Relaxed structures: Pnma Co2Si(101) on F-43m AlSb(111)B

4 cells of Co2Si(101) on 8 of AlSb(111)B, with [10-1] along [10-1]; the film is strained by +3.2% and +2.9% in the plane and −2.4% along its normal. The learned potential PET-MAD placed the film on the substrate, for up to three pairs of terminations. DFT then relaxed up to 6 Å on each side of the interface, with the rest of the substrate held and the rest of the film rigid, and the same atoms of each slab alone.

The interface (Al56Co96Sb56Si48), relaxed in r2SCAN+rVV10:
256
Lattice="8.7189 0 0 0 15.1016 0 0 0 48" pbc="T T F"
Sb 4.366 0.295 7.118
Sb 2.45 3.615 7.116
Sb 6.287 3.62 7.118
Sb 0.006 7.846 7.118
Sb 1.928 11.171 7.118
Sb 6.809 11.166 7.116
Al 0.006 2.696 7.16
Al 2.02 6.187 7.164
Al 6.704 6.192 7.157
Al 4.365 10.246 7.16
Al 2.344 13.743 7.157
Al 6.379 13.738 7.164
Sb 4.363 7.543 7.251
Sb 0.004 15.094 7.251
Al 4.37 0.004 9.804
Al 2.187 3.78 9.802
Al 6.548 3.781 9.803
Al 0.01 7.555 9.804
Al 2.188 11.332 9.803
Al 6.546 11.33 9.802
Al 0.009 0.005 9.959
Al 4.369 7.556 9.959
Sb 0.009 5.04 10.744
Sb 4.368 12.591 10.744
Sb 2.207 1.273 10.767
Sb 6.532 1.274 10.767
Sb 4.367 5.019 10.767
Sb 2.173 8.825 10.767
Sb 6.566 8.823 10.767
Sb 0.007 12.57 10.767
Al 2.18 1.258 13.421
Al 6.539 1.258 13.421
Al 0 5.034 13.421
Al 4.359 5.034 13.421
Al 2.18 8.809 13.421
Al 6.539 8.809 13.421
Al 0 12.585 13.421
Al 4.359 12.585 13.421
Sb 0 2.517 14.311
Sb 4.359 2.517 14.311
Sb 2.18 6.292 14.311
Sb 6.539 6.292 14.311
Sb 0 10.068 14.311
Sb 4.359 10.068 14.311
Sb 2.18 13.843 14.311
Sb 6.539 13.843 14.311
Al 0 2.517 16.981
Al 4.359 2.517 16.981
Al 2.18 6.292 16.981
Al 6.539 6.292 16.981
Al 0 10.068 16.981
Al 4.359 10.068 16.981
Al 2.18 13.843 16.981
Al 6.539 13.843 16.981
Sb 0 0 17.871
Sb 4.359 0 17.871
Sb 2.18 3.775 17.871
Sb 6.539 3.775 17.871
Sb 0 7.551 17.871
Sb 4.359 7.551 17.871
Sb 2.18 11.326 17.871
Sb 6.539 11.326 17.871
Al 0 0 20.541
Al 4.359 0 20.541
Al 2.18 3.775 20.541
Al 6.539 3.775 20.541
Al 0 7.551 20.541
Al 4.359 7.551 20.541
Al 2.18 11.326 20.541
Al 6.539 11.326 20.541
Sb 2.18 1.258 21.43
Sb 6.539 1.258 21.43
Sb 0 5.034 21.43
Sb 4.359 5.034 21.43
Sb 2.18 8.809 21.43
Sb 6.539 8.809 21.43
Sb 0 12.585 21.43
Sb 4.359 12.585 21.43
Al 2.18 1.258 24.1
Al 6.539 1.258 24.1
Al 0 5.034 24.1
Al 4.359 5.034 24.1
Al 2.18 8.809 24.1
Al 6.539 8.809 24.1
Al 0 12.585 24.1
Al 4.359 12.585 24.1
Sb 4.336 2.48 24.905
Sb 2.162 6.289 24.913
Sb 4.363 10.043 24.856
Sb 2.18 13.871 24.904
Sb 0.056 10.104 25.002
Sb 0.013 2.51 25.137
Sb 6.543 6.339 25.055
Sb 6.547 13.813 25.168
Al 3.748 9.73 27.372
Al 4.432 2.145 27.526
Al 1.981 5.91 27.493
Sb 1.404 10.981 27.455
Al 2.071 13.639 27.524
Al 6.359 6.447 27.767
Sb 6.593 3.617 27.915
Al 6.438 13.548 27.938
Sb 2.373 3.482 28.53
Sb 3.906 7.37 28.536
Sb 4.251 14.852 28.73
Sb 5.268 11.266 28.776
Al 6.794 8.875 29.107
Sb 0.147 6.853 29.213
Sb 0.083 14.581 29.163
Al 8.626 3.069 29.505
Al 8.688 10.831 29.56
Al 5.069 4.989 29.709
Co 6.58 14.501 30.348
Co 6.66 6.873 30.454
Co 6.603 3.257 30.598
Co 6.698 10.655 30.665
Co 8.513 8.774 30.916
Co 8.393 1.233 30.982
Co 1.693 3.164 30.998
Si 2.833 5.098 31.049
Co 8.519 5.107 31.039
Si 2.889 8.89 30.976
Si 2.893 12.657 30.989
Co 8.423 12.706 31
Si 2.886 1.269 31.066
Co 4.162 6.963 31.069
Co 1.704 10.772 31.065
Co 4.198 3.199 31.237
Co 4.268 10.818 31.177
Co 4.163 14.525 31.217
Co 1.538 6.963 31.308
Co 1.503 14.52 31.261
Si 5.936 1.295 31.449
Si 6.029 12.666 31.542
Si 5.942 8.779 31.557
Si 6.267 5.079 31.82
Si 8.405 3.172 32.253
Si 8.45 10.74 32.255
Si 8.226 6.97 32.374
Si 8.229 14.52 32.388
Co 1.394 1.368 32.754
Co 1.439 5.005 32.79
Co 1.454 8.924 32.755
Co 1.41 12.601 32.758
Co 6.005 14.545 32.909
Co 4.193 1.322 33.023
Co 6.022 3.142 32.976
Co 4.202 5.101 32.992
Co 5.993 6.998 32.954
Co 4.157 8.878 32.972
Co 6.021 10.745 32.975
Co 4.195 12.664 32.994
Si 2.827 3.194 33.187
Si 2.867 6.972 33.187
Si 2.841 10.776 33.174
Si 2.829 14.534 33.201
Co 7.724 1.333 33.486
Co 7.778 5.04 33.548
Co 7.741 8.898 33.457
Co 7.721 12.595 33.487
Co 0.787 3.192 34.349
Co 0.806 6.969 34.283
Co 0.794 10.75 34.337
Co 0.797 14.523 34.305
Si 5.761 1.305 34.688
Si 5.759 5.077 34.686
Si 5.753 8.869 34.663
Si 5.754 12.637 34.673
Co 4.396 3.195 34.841
Co 4.4 10.751 34.836
Co 4.402 14.524 34.846
Co 2.505 1.309 34.862
Co 2.532 5.082 34.875
Co 4.408 6.972 34.855
Co 2.51 8.858 34.866
Co 2.512 12.638 34.861
Co 7.077 6.985 35.137
Co 7.071 10.745 35.15
Co 7.074 14.521 35.124
Co 7.076 3.188 35.16
Si 0.147 8.853 35.446
Si 0.147 1.298 35.456
Si 0.203 5.095 35.498
Si 0.153 12.642 35.456
Si 2.487 3.196 36.193
Si 2.487 6.972 36.193
Si 2.487 10.747 36.193
Si 2.487 14.523 36.193
Co 4.324 1.307 36.538
Co 4.324 5.082 36.538
Co 4.324 8.857 36.538
Co 4.324 12.633 36.538
Co 0.16 3.198 36.813
Co 0.16 6.974 36.813
Co 0.16 10.749 36.813
Co 0.16 14.524 36.813
Co 7.003 1.313 36.857
Co 7.003 5.088 36.857
Co 7.003 8.864 36.857
Co 7.003 12.639 36.857
Si 5.644 3.198 37.008
Si 5.644 6.973 37.008
Si 5.644 10.748 37.008
Si 5.644 14.524 37.008
Co 1.874 1.309 37.31
Co 1.874 5.084 37.31
Co 1.874 8.859 37.31
Co 1.874 12.635 37.31
Co 3.649 3.197 38.153
Co 3.649 6.972 38.153
Co 3.649 10.748 38.153
Co 3.649 14.523 38.153
Si 8.603 1.311 38.525
Si 8.603 5.086 38.525
Si 8.603 8.861 38.525
Si 8.603 12.637 38.525
Co 5.356 1.306 38.715
Co 7.232 3.199 38.67
Co 5.356 5.082 38.715
Co 7.232 6.974 38.67
Co 5.356 8.857 38.715
Co 7.232 10.75 38.67
Co 5.356 12.633 38.715
Co 7.232 14.525 38.67
Co 1.258 3.198 38.955
Co 1.258 6.974 38.955
Co 1.258 10.749 38.955
Co 1.258 14.524 38.955
Si 2.936 1.309 39.278
Si 2.936 5.085 39.278
Si 2.936 8.86 39.278
Si 2.936 12.636 39.278
Si 5.589 3.196 40.277
Si 5.589 6.972 40.277
Si 5.589 10.747 40.277
Si 5.589 14.522 40.277
Co 7.132 1.309 40.406
Co 7.132 5.085 40.406
Co 7.132 8.86 40.406
Co 7.132 12.636 40.406
Co 1.054 1.31 40.605
Co 3.082 3.197 40.575
Co 1.054 5.085 40.605
Co 3.082 6.973 40.575
Co 1.054 8.86 40.605
Co 3.082 10.748 40.575
Co 1.054 12.636 40.605
Co 3.082 14.523 40.575
Si 8.48 3.198 40.723
Si 8.48 6.973 40.723
Si 8.48 10.748 40.723
Si 8.48 14.524 40.723
Co 4.48 1.308 40.916
Co 4.48 5.083 40.916
Co 4.48 8.859 40.916
Co 4.48 12.634 40.916
